Relaxed structures: P213 RuGe(100) on Fd-3m C(100)

1 cell of RuGe(100) on 4 of C(100), with [001] along [011]; the film is strained by +3.9% and +3.9% in the plane and −3.6% along its normal. The learned potential PET-MAD placed the film on the substrate, for up to three pairs of terminations. DFT then relaxed up to 6 Å on each side of the interface, with the rest of the substrate held and the rest of the film rigid, and the same atoms of each slab alone.

The strained slab of P213 RuGe(100) alone (20 Ge and 20 Ru atoms), relaxed in r2SCAN+rVV10:
40
Lattice="5.0329 0 0 0 5.0329 0 0 0 35.84" pbc="T T F"
Ge 1.137 3.387 7.026
Ru 3.638 2.741 7.125
Ge 3.707 0.263 7.668
Ru 1.302 1.13 8.015
Ru 0.08 3.809 9.247
Ge 2.737 2.685 9.348
Ge 0.27 1.034 10.197
Ru 2.574 4.959 10.32
Ru 3.806 2.442 11.53
Ge 1.058 3.555 11.649
Ge 3.563 0.146 12.506
Ru 1.303 1.283 12.646
Ru 0.041 3.81 13.858
Ge 2.767 2.711 13.999
Ge 0.276 1.087 14.838
Ru 2.539 4.988 14.98
Ru 3.8 2.454 16.196
Ge 1.074 3.557 16.328
Ge 3.563 0.146 17.174
Ru 1.303 1.283 17.315
Ru 0.041 3.81 18.526
Ge 2.767 2.711 18.667
Ge 0.276 1.087 19.506
Ru 2.539 4.988 19.648
Ru 3.8 2.454 20.864
Ge 1.074 3.557 20.996
Ge 3.563 0.146 21.842
Ru 1.303 1.283 21.983
Ru 0.041 3.81 23.195
Ge 2.767 2.711 23.335
Ge 0.276 1.087 24.174
Ru 2.549 4.987 24.338
Ru 3.798 2.46 25.531
Ge 1.053 3.575 25.643
Ge 3.637 0.153 26.496
Ru 1.247 1.317 26.62
Ru 0.069 3.679 27.862
Ge 2.721 2.785 28.111
Ru 2.685 0.236 28.714
Ge 0.111 0.943 28.812
